Relaxed structures: P63/mmc Sr(0001) on C2/m CuAl(001)

9 cells of Sr(0001) on 6 of CuAl(001), with [4-510] along [1-50]; the film is strained by +4.1% and −2.0% in the plane and −0.4% along its normal. The learned potential PET-MAD placed the film on the substrate, for up to three pairs of terminations. DFT then relaxed up to 6 Å on each side of the interface, with the rest of the substrate held and the rest of the film rigid, and the same atoms of each slab alone.

The interface (Al90Cu90Sr36), relaxed in r2SCAN+rVV10:
216
Lattice="10.1554 5.966 0 -4.0622 11.932 0 0 0 40.96" pbc="T T F"
Al 2.024 1.685 6.55
Al -0.007 7.652 6.55
Al 4.056 7.652 6.55
Al 8.118 7.652 6.55
Al 2.024 13.617 6.55
Al 6.087 13.617 6.55
Cu -0.007 0.29 6.556
Cu -2.038 6.256 6.556
Cu 2.024 6.256 6.556
Cu 6.086 6.256 6.556
Cu -0.007 12.222 6.556
Cu 4.055 12.222 6.556
Al -0.006 4.882 6.695
Al 4.056 4.882 6.695
Al 8.119 4.882 6.695
Al -2.037 10.848 6.695
Al 2.025 10.848 6.695
Al 6.088 10.848 6.695
Cu -0.005 2.494 7.7
Cu 4.057 2.494 7.7
Cu 2.026 4.038 7.747
Cu 6.088 4.038 7.747
Cu -2.036 8.46 7.7
Cu 2.026 8.46 7.7
Cu 6.089 8.46 7.7
Cu -0.005 10.004 7.747
Cu 4.057 10.004 7.747
Cu 8.119 10.004 7.747
Cu 4.057 14.426 7.7
Cu 6.088 15.97 7.747
Al 0 0.186 9.043
Al -2.031 6.152 9.043
Al 2.031 6.152 9.043
Al 6.093 6.152 9.043
Al 0 12.118 9.043
Al 4.062 12.118 9.043
Al 2.03 2.207 9.287
Al -0.001 8.173 9.287
Al 4.061 8.173 9.287
Al 8.123 8.173 9.287
Al 2.03 14.139 9.287
Al 6.092 14.139 9.287
Al -0.004 4.18 9.533
Al 4.058 4.18 9.533
Al -2.035 10.146 9.533
Al 2.027 10.146 9.533
Al 6.089 10.146 9.533
Al 4.058 16.112 9.533
Cu -0.002 6.29 10.748
Cu 4.061 6.29 10.748
Cu 8.123 6.29 10.748
Cu -2.033 12.256 10.748
Cu 2.03 12.256 10.748
Cu 6.092 12.256 10.748
Cu -0.001 1.933 10.782
Cu -2.033 7.899 10.782
Cu 2.03 7.899 10.782
Cu 6.092 7.899 10.782
Cu -0.001 13.865 10.782
Cu 4.061 13.865 10.782
Al 2.031 5.571 12.037
Al 6.093 5.571 12.037
Al 0 11.537 12.037
Al 4.062 11.537 12.037
Al 8.124 11.537 12.037
Al 6.093 17.503 12.037
Al 2.031 2.684 12.089
Cu 0 4.128 12.063
Cu 4.062 4.128 12.063
Al 0 8.65 12.089
Al 4.062 8.65 12.089
Al 8.124 8.65 12.089
Cu -2.031 10.094 12.063
Cu 2.031 10.094 12.063
Cu 6.093 10.094 12.063
Al 2.031 14.616 12.089
Al 6.093 14.616 12.089
Cu 4.062 16.059 12.063
Cu 0 6.315 13.341
Cu 4.062 6.315 13.341
Cu 8.124 6.315 13.341
Cu -2.031 12.281 13.341
Cu 2.031 12.281 13.341
Cu 6.093 12.281 13.341
Cu 0 1.987 13.409
Cu -2.031 7.953 13.409
Cu 2.031 7.953 13.409
Cu 6.093 7.953 13.409
Cu 0 13.919 13.409
Cu 4.062 13.919 13.409
Al 0 4.069 14.652
Al 4.062 4.069 14.652
Al -2.031 10.035 14.652
Al 2.031 10.035 14.652
Al 6.093 10.035 14.652
Al 4.062 16.001 14.652
Al 0 0.113 14.868
Al -2.031 6.079 14.868
Al 2.031 6.079 14.868
Al 6.093 6.079 14.868
Al 0 12.045 14.868
Al 4.062 12.045 14.868
Al 2.031 2.123 15.084
Al 0 8.088 15.084
Al 4.062 8.088 15.084
Al 8.124 8.088 15.084
Al 2.031 14.055 15.084
Al 6.093 14.055 15.084
Cu 2.031 4.204 16.328
Cu 6.093 4.204 16.328
Cu 0 10.17 16.328
Cu 4.062 10.17 16.328
Cu 8.124 10.17 16.328
Cu 6.093 16.136 16.328
Cu 0 5.842 16.395
Cu 4.062 5.842 16.395
Cu 8.124 5.842 16.395
Cu -2.031 11.808 16.395
Cu 2.031 11.808 16.395
Cu 6.093 11.808 16.395
Al -0.002 3.488 17.628
Al 4.066 3.496 17.636
Al 6.09 9.459 17.643
Al 0.002 0.601 17.739
Cu 2.03 2.04 17.664
Al -2.034 6.597 17.702
Al 2.028 6.598 17.708
Al 6.096 6.582 17.724
Cu -0.006 8.035 17.661
Cu 4.058 8.023 17.659
Cu 8.123 8.011 17.666
Al -2.028 9.485 17.689
Al 2.027 9.473 17.674
Al 0.001 12.537 17.73
Al 4.059 12.552 17.712
Cu 2.033 13.982 17.653
Cu 6.091 13.997 17.654
Al 4.072 15.448 17.668
Cu 2.027 4.218 18.91
Cu 6.098 4.228 18.945
Cu 8.119 10.169 18.935
Cu 0.001 5.88 18.968
Cu 4.064 5.877 18.971
Cu 8.127 5.867 18.998
Cu 0.005 10.193 19
Cu 4.059 10.174 18.965
Cu -2.028 11.812 19.007
Cu 2.032 11.805 18.991
Cu 6.087 11.822 18.968
Cu 6.11 16.165 18.997
Al 2.029 13.882 20.234
Al 6.108 13.889 20.247
Al 1.961 1.946 20.273
Al 0.009 7.943 20.287
Al 4 7.913 20.298
Al 8.035 7.889 20.334
Al 0.016 4.062 20.473
Al 4.056 4.073 20.472
Al 6.081 10.033 20.53
Al 4.082 16.007 20.543
Al -2.03 6.006 20.626
Al 2.045 10.07 20.626
Al 2.042 5.961 20.684
Al -1.991 10.114 20.674
Al 4.049 11.971 20.69
Al 6.121 5.958 20.773
Al 10.099 5.986 20.836
Al -0.024 11.976 20.773
Cu -2.014 8.048 21.801
Cu 1.996 8.037 21.837
Cu 8.121 9.819 21.783
Cu -0.023 14.143 21.833
Cu -0.147 2.21 21.869
Cu 2.011 3.745 21.872
Cu 6.09 3.696 21.857
Cu 5.942 8.089 21.85
Cu 4.092 9.769 21.919
Cu 4.093 14.079 21.85
Cu 6.159 15.616 21.921
Cu 0.074 9.715 21.995
Sr 0.026 5.797 23.377
Sr 6.036 12.083 23.376
Sr 1.954 12.511 23.431
Sr 4.137 5.503 23.478
Sr -2.192 12.903 23.581
Sr 4.192 16.483 23.924
Sr 7.585 8.405 24.263
Sr -1.662 9.288 24.409
Sr 2.769 9.004 24.475
Sr 2.066 4.014 27.255
Sr 2.217 15.265 27.445
Sr -0.519 11.884 27.538
Sr 9.408 6.632 27.586
Sr 5.083 7.292 27.584
Sr 7.971 10.778 27.578
Sr 3.736 11.343 27.619
Sr 0.698 7.903 27.72
Sr 6.441 14.619 27.688
Sr 1.401 1.614 31.078
Sr 4.334 4.928 31.078
Sr 0.046 5.591 31.078
Sr 7.268 8.243 31.078
Sr 2.98 8.906 31.078
Sr -1.307 9.569 31.078
Sr 5.914 12.22 31.078
Sr 1.626 12.883 31.078
Sr 4.56 16.198 31.078
Sr 2.072 4.04 34.502
Sr 9.294 6.692 34.502
Sr 5.006 7.354 34.502
Sr 0.718 8.017 34.502
Sr 7.94 10.669 34.502
Sr 3.652 11.332 34.502
Sr -0.636 11.995 34.502
Sr 6.586 14.646 34.502
Sr 2.298 15.309 34.502

The strained slab of P63/mmc Sr(0001) alone (Sr36), relaxed in r2SCAN+rVV10:
36
Lattice="10.1554 5.966 0 -4.0622 11.932 0 0 0 24" pbc="T T F"
Sr 1.49 1.613 6.829
Sr 4.424 4.928 6.829
Sr 0.136 5.59 6.829
Sr 7.358 8.242 6.829
Sr 3.07 8.905 6.829
Sr -1.218 9.568 6.829
Sr 6.004 12.219 6.829
Sr 1.716 12.882 6.829
Sr 4.65 16.197 6.829
Sr 2.157 4.038 10.252
Sr 9.379 6.69 10.252
Sr 5.091 7.353 10.252
Sr 0.803 8.016 10.252
Sr 8.025 10.667 10.252
Sr 3.737 11.33 10.252
Sr -0.551 11.993 10.252
Sr 6.671 14.645 10.252
Sr 2.383 15.308 10.252
Sr 1.45 1.602 13.747
Sr 4.383 4.916 13.747
Sr 0.095 5.579 13.747
Sr 7.317 8.231 13.747
Sr 3.029 8.894 13.747
Sr -1.259 9.556 13.747
Sr 5.963 12.208 13.747
Sr 1.675 12.871 13.747
Sr 4.609 16.185 13.747
Sr 2.121 4.028 17.172
Sr 9.343 6.679 17.172
Sr 5.055 7.342 17.172
Sr 0.767 8.005 17.172
Sr 7.989 10.657 17.172
Sr 3.701 11.32 17.172
Sr -0.587 11.982 17.172
Sr 6.635 14.634 17.172
Sr 2.347 15.297 17.172

The interface (Al90Cu90Sr36), relaxed in r2SCAN+rVV10:
216
Lattice="10.1554 5.966 0 -4.0622 11.932 0 0 0 43.2" pbc="T T F"
Al -0.003 0.045 7.612
Al 2.025 2.29 7.621
Al -2.034 6.011 7.612
Al 2.028 6.011 7.612
Al 6.091 6.011 7.612
Al -0.006 8.256 7.621
Al 4.056 8.256 7.621
Al 8.119 8.256 7.621
Al -0.003 11.977 7.612
Al 4.059 11.977 7.612
Al 2.025 14.222 7.621
Al 6.088 14.222 7.621
Al -0.007 4.137 7.976
Al 4.056 4.137 7.976
Al -2.038 10.103 7.976
Al 2.025 10.103 7.976
Al 6.087 10.103 7.976
Al 4.056 16.069 7.976
Cu -0.003 1.963 9.212
Cu -0.002 6.32 9.176
Cu 4.061 6.32 9.176
Cu 8.123 6.32 9.176
Cu -2.034 7.929 9.212
Cu 2.028 7.929 9.212
Cu 6.09 7.929 9.212
Cu -2.033 12.286 9.176
Cu 2.03 12.286 9.176
Cu 6.092 12.286 9.176
Cu -0.003 13.895 9.212
Cu 4.059 13.895 9.212
Al 2.029 2.708 10.522
Al 2.03 5.584 10.486
Al 6.092 5.584 10.486
Al -0.002 8.674 10.522
Al 4.06 8.674 10.522
Al 8.122 8.674 10.522
Al -0.002 11.55 10.486
Al 4.061 11.55 10.486
Al 8.123 11.55 10.486
Al 2.029 14.64 10.522
Al 6.091 14.64 10.522
Al 6.092 17.516 10.486
Cu -0.004 4.15 10.553
Cu 4.058 4.15 10.553
Cu -2.035 10.116 10.553
Cu 2.027 10.116 10.553
Cu 6.089 10.116 10.553
Cu 4.058 16.082 10.553
Cu -0.002 1.979 11.835
Cu -0.002 6.332 11.812
Cu 4.06 6.332 11.812
Cu 8.123 6.332 11.812
Cu -2.033 7.945 11.835
Cu 2.029 7.945 11.835
Cu 6.091 7.945 11.835
Cu -2.033 12.298 11.812
Cu 2.029 12.298 11.812
Cu 6.091 12.298 11.812
Cu -0.002 13.911 11.835
Cu 4.06 13.911 11.835
Al 0 4.069 13.083
Al 4.062 4.069 13.083
Al -2.031 10.035 13.083
Al 2.031 10.035 13.083
Al 6.093 10.035 13.083
Al 4.062 16.001 13.083
Al 0 0.113 13.298
Al -2.031 6.079 13.298
Al 2.031 6.079 13.298
Al 6.093 6.079 13.298
Al 0 12.045 13.298
Al 4.062 12.045 13.298
Al 2.031 2.123 13.514
Al 0 8.088 13.514
Al 4.062 8.088 13.514
Al 8.124 8.088 13.514
Al 2.031 14.055 13.514
Al 6.093 14.055 13.514
Cu 2.031 4.204 14.758
Cu 6.093 4.204 14.758
Cu 0 5.842 14.825
Cu 4.062 5.842 14.825
Cu 8.124 5.842 14.825
Cu 0 10.17 14.758
Cu 4.062 10.17 14.758
Cu 8.124 10.17 14.758
Cu -2.031 11.808 14.825
Cu 2.031 11.808 14.825
Cu 6.093 11.808 14.825
Cu 6.093 16.136 14.758
Al 0 0.62 16.129
Cu 2.031 2.064 16.103
Al 0 3.508 16.078
Al 4.062 3.508 16.078
Al -2.031 6.586 16.129
Al 2.031 6.586 16.129
Al 6.093 6.586 16.129
Cu 0 8.03 16.103
Cu 4.062 8.03 16.103
Cu 8.124 8.03 16.103
Al -2.031 9.474 16.078
Al 2.031 9.474 16.078
Al 6.093 9.474 16.078
Al 0 12.552 16.129
Al 4.062 12.552 16.129
Cu 2.031 13.996 16.103
Cu 6.093 13.996 16.103
Al 4.062 15.44 16.078
Cu 2.031 4.252 17.381
Cu 6.093 4.252 17.381
Cu 0 5.889 17.449
Cu 4.062 5.889 17.449
Cu 8.124 5.889 17.449
Cu 0 10.218 17.381
Cu 4.062 10.218 17.381
Cu 8.124 10.218 17.381
Cu -2.031 11.855 17.449
Cu 2.031 11.855 17.449
Cu 6.093 11.855 17.449
Cu 6.093 16.183 17.381
Al 2.017 1.968 18.698
Al 8.116 7.938 18.706
Al 0.006 7.973 18.685
Al 4.061 7.96 18.698
Al 2.027 13.915 18.672
Al 6.102 13.932 18.668
Al -0.007 3.983 18.883
Al 4.058 3.987 18.865
Al -2.02 10.001 18.917
Al 2.03 10.002 18.931
Al 6.087 9.969 18.908
Al 4.07 15.939 18.875
Al -2.025 6.007 19.149
Al 2.034 6.011 19.15
Al -0.011 0.04 19.185
Al 6.09 6.01 19.168
Al -0.004 11.97 19.182
Al 4.067 11.969 19.165
Cu 6.096 3.773 20.347
Cu -2.028 8.105 20.325
Cu 2.036 8.106 20.345
Cu 4.054 14.067 20.323
Cu -0.021 2.121 20.391
Cu 2.023 3.763 20.351
Cu 6.101 8.094 20.378
Cu 4.051 9.739 20.41
Cu 8.115 9.724 20.374
Cu 0.009 9.754 20.423
Cu -0.036 14.061 20.355
Cu 6.115 15.713 20.381
Al 4.063 4.526 21.619
Al 0.003 7.373 21.636
Al 6.09 13.333 21.585
Al 2.016 13.354 21.617
Al -0.005 4.513 21.67
Cu 2.031 5.938 21.749
Al 4.062 7.379 21.729
Cu 8.121 11.904 21.749
Al 4.072 16.447 21.65
Al 2.001 1.414 21.803
Cu 6.092 5.931 21.808
Al -2.008 10.488 21.821
Al 6.089 10.475 21.757
Cu 4.059 11.914 21.804
Al 8.105 7.363 21.865
Al 2.044 10.496 21.876
Cu 0.002 11.918 21.852
Cu 6.088 17.863 21.856
Cu -0.061 2.329 22.93
Cu 6.098 3.64 22.885
Cu 2.009 3.738 22.887
Cu -2.009 8.148 22.858
Cu 2.041 8.143 22.873
Cu 6.051 8.207 22.919
Cu 4.098 9.634 22.948
Cu 8.114 9.703 22.9
Cu 4.055 14.207 22.856
Cu -0.045 14.286 22.876
Cu 6.139 15.485 22.897
Cu 0.064 9.539 22.95
Sr 4.232 5.527 24.649
Sr -0.006 5.95 24.621
Sr 5.923 12.334 24.645
Sr 1.775 12.908 24.81
Sr 4.324 16.842 24.831
Sr 1.687 1.943 25.278
Sr -1.685 9.94 25.272
Sr 7.368 8.64 25.523
Sr 2.749 9.177 25.528
Sr 6.268 3.681 28.537
Sr 2.025 4.414 28.661
Sr 3.673 11.622 28.745
Sr 6.445 14.917 28.723
Sr 9.334 6.935 28.773
Sr 4.977 7.601 28.804
Sr 0.582 8.276 28.817
Sr 7.928 11.025 28.755
Sr -0.587 12.248 28.759
Sr 1.351 1.932 32.25
Sr 4.285 5.246 32.25
Sr -0.003 5.909 32.25
Sr 7.219 8.561 32.25
Sr 2.931 9.224 32.25
Sr -1.357 9.886 32.25
Sr 5.865 12.538 32.25
Sr 1.577 13.201 32.25
Sr 4.511 16.515 32.25
Sr 2.023 4.358 35.674
Sr 9.245 7.009 35.674
Sr 4.957 7.672 35.674
Sr 0.669 8.335 35.674
Sr 7.891 10.987 35.674
Sr 3.603 11.65 35.674
Sr -0.685 12.312 35.674
Sr 6.537 14.964 35.674
Sr 2.249 15.627 35.674

The interface (Al90Cu90Sr36), relaxed in r2SCAN+rVV10:
216
Lattice="10.1554 5.966 0 -4.0622 11.932 0 0 0 43.2" pbc="T T F"
Cu -0.001 2.421 7.446
Cu 4.061 2.421 7.446
Cu -2.032 8.387 7.446
Cu 2.03 8.387 7.446
Cu 6.093 8.387 7.446
Cu 4.061 14.353 7.446
Cu 2.027 4.031 7.494
Cu 6.089 4.031 7.494
Cu -0.004 9.997 7.494
Cu 4.058 9.997 7.494
Cu 8.12 9.997 7.494
Cu 6.089 15.963 7.494
Al -0.003 0.181 8.572
Al 2.029 2.011 8.644
Al -2.034 6.147 8.572
Al 2.028 6.147 8.572
Al 6.09 6.147 8.572
Al -0.002 7.977 8.644
Al 4.06 7.977 8.644
Al 8.123 7.977 8.644
Al -0.003 12.113 8.572
Al 4.059 12.113 8.572
Al 2.029 13.943 8.644
Al 6.092 13.943 8.644
Al -0.006 4.26 8.982
Al 4.056 4.26 8.982
Al -2.037 10.226 8.982
Al 2.025 10.226 8.982
Al 6.087 10.226 8.982
Al 4.056 16.192 8.982
Cu -0.002 1.959 10.309
Cu -0.001 6.312 10.312
Cu 4.061 6.312 10.312
Cu 8.123 6.312 10.312
Cu -2.034 7.925 10.309
Cu 2.029 7.925 10.309
Cu 6.091 7.925 10.309
Cu -2.033 12.278 10.312
Cu 2.03 12.278 10.312
Cu 6.092 12.278 10.312
Cu -0.002 13.891 10.309
Cu 4.06 13.891 10.309
Al 2.031 5.558 11.533
Al 6.093 5.558 11.533
Al 0 11.524 11.533
Al 4.062 11.524 11.533
Al 8.124 11.524 11.533
Al 6.093 17.49 11.533
Al 2.03 2.704 11.585
Cu -0.003 4.131 11.575
Cu 4.059 4.131 11.575
Al -0.001 8.67 11.585
Al 4.061 8.67 11.585
Al 8.123 8.67 11.585
Cu -2.034 10.097 11.575
Cu 2.028 10.097 11.575
Cu 6.09 10.097 11.575
Al 2.03 14.636 11.585
Al 6.092 14.636 11.585
Cu 4.059 16.063 11.575
Cu 0 6.315 12.839
Cu 4.062 6.315 12.839
Cu 8.124 6.315 12.839
Cu -2.031 12.281 12.839
Cu 2.031 12.281 12.839
Cu 6.093 12.281 12.839
Cu 0 1.987 12.907
Cu -2.031 7.953 12.907
Cu 2.031 7.953 12.907
Cu 6.093 7.953 12.907
Cu 0 13.919 12.907
Cu 4.062 13.919 12.907
Al 0 4.069 14.151
Al 4.062 4.069 14.151
Al -2.031 10.035 14.151
Al 2.031 10.035 14.151
Al 6.093 10.035 14.151
Al 4.062 16.001 14.151
Al 0 0.113 14.367
Al -2.031 6.079 14.367
Al 2.031 6.079 14.367
Al 6.093 6.079 14.367
Al 0 12.045 14.367
Al 4.062 12.045 14.367
Al 2.031 2.123 14.582
Al 0 8.088 14.582
Al 4.062 8.088 14.582
Al 8.124 8.088 14.582
Al 2.031 14.055 14.582
Al 6.093 14.055 14.582
Cu 2.031 4.204 15.826
Cu 6.093 4.204 15.826
Cu 0 10.17 15.826
Cu 4.062 10.17 15.826
Cu 8.124 10.17 15.826
Cu 6.093 16.136 15.826
Cu 0 5.842 15.894
Cu 4.062 5.842 15.894
Cu 8.124 5.842 15.894
Cu -2.031 11.808 15.894
Cu 2.031 11.808 15.894
Cu 6.093 11.808 15.894
Al 0 3.508 17.146
Al 4.062 3.508 17.146
Al -2.031 9.474 17.146
Al 2.031 9.474 17.146
Al 6.093 9.474 17.146
Al 4.062 15.44 17.146
Al 0 0.62 17.197
Cu 2.031 2.064 17.172
Al -2.031 6.586 17.197
Al 2.031 6.586 17.197
Al 6.093 6.586 17.197
Cu 0 8.03 17.172
Cu 4.062 8.03 17.172
Cu 8.124 8.03 17.172
Al 0 12.552 17.197
Al 4.062 12.552 17.197
Cu 2.031 13.996 17.172
Cu 6.093 13.996 17.172
Cu 2.032 4.276 18.439
Cu 4.069 10.226 18.44
Cu 8.127 10.229 18.437
Cu 6.085 4.233 18.498
Cu 8.123 5.842 18.495
Cu -0.005 5.873 18.513
Cu 4.061 5.854 18.493
Cu -0.007 10.194 18.486
Cu -2.02 11.812 18.514
Cu 2.035 11.818 18.505
Cu 6.098 11.841 18.515
Cu 6.096 16.147 18.508
Al 2.072 2.089 19.6
Al 4.1 8.033 19.618
Al 8.129 8.038 19.615
Al -0.021 7.962 19.801
Al 2.023 13.937 19.756
Al 6.09 13.911 19.814
Al 2.036 9.951 20.044
Al -0.001 0.047 20.144
Al 0.011 4.034 20.077
Al 4.026 4.09 20.128
Al -2.023 6.028 20.147
Al 1.989 6.065 20.112
Al -2.017 10.019 20.129
Al 6.097 10.017 20.074
Al 4.045 11.981 20.146
Al 4.054 15.988 20.122
Al 6.069 6.027 20.154
Al 0.1 11.943 20.206
Cu -2.018 8.065 21.545
Cu 4.08 9.593 21.532
Cu 8.118 9.611 21.517
Cu -0.024 14.024 21.475
Cu 4.057 14.018 21.495
Cu -0.061 2.082 21.558
Cu 1.991 3.532 21.619
Cu 6.067 3.665 21.592
Cu 2.017 8.071 21.577
Cu 6.107 8.078 21.582
Cu 0.028 9.603 21.642
Cu 6.09 15.589 21.61
Al 8.103 6.661 21.88
Al -2.059 12.712 21.857
Al 4.048 6.788 21.974
Cu 1.954 5.767 22.549
Cu 4.114 11.804 22.581
Cu 8.13 11.803 22.568
Al 1.987 13.264 22.645
Cu 0.03 11.792 22.735
Cu 6.06 5.808 22.79
Al 2.098 10.421 22.84
Cu 6.08 17.734 22.816
Al -0.046 4.342 22.895
Al 0 7.253 22.86
Al 6.132 10.405 22.897
Al 6.08 13.359 22.897
Al 3.989 4.257 22.982
Al -2.017 10.268 22.991
Al 4.023 16.107 23.033
Sr 8.352 8.053 24.702
Sr 4.228 8.47 24.742
Sr 2.554 1.679 24.814
Sr 0.197 9.641 25.389
Sr 7.794 12.096 25.442
Sr 3.651 12.506 25.387
Sr 1.635 5.519 25.483
Sr 6.113 15.963 25.528
Sr 5.939 4.456 25.552
Sr 0.76 3.018 28.722
Sr 6.648 9.638 28.676
Sr 1.04 14.181 28.84
Sr 8.094 5.704 28.928
Sr 3.834 6.312 28.905
Sr 2.495 10.256 28.894
Sr -1.827 11.035 28.945
Sr -0.455 7.069 28.964
Sr 5.401 13.655 28.972
Sr 5.844 4.758 32.384
Sr 1.556 5.421 32.384
Sr 8.777 8.072 32.384
Sr 4.489 8.735 32.384
Sr 0.202 9.398 32.384
Sr 7.423 12.05 32.384
Sr 3.135 12.713 32.384
Sr -1.152 13.376 32.384
Sr 6.069 16.027 32.384
Sr 0.884 2.995 35.808
Sr 8.105 5.646 35.808
Sr 3.818 6.309 35.808
Sr -0.47 6.972 35.808
Sr 6.751 9.624 35.808
Sr 2.463 10.287 35.808
Sr -1.824 10.95 35.808
Sr 5.397 13.601 35.808
Sr 1.11 14.264 35.808
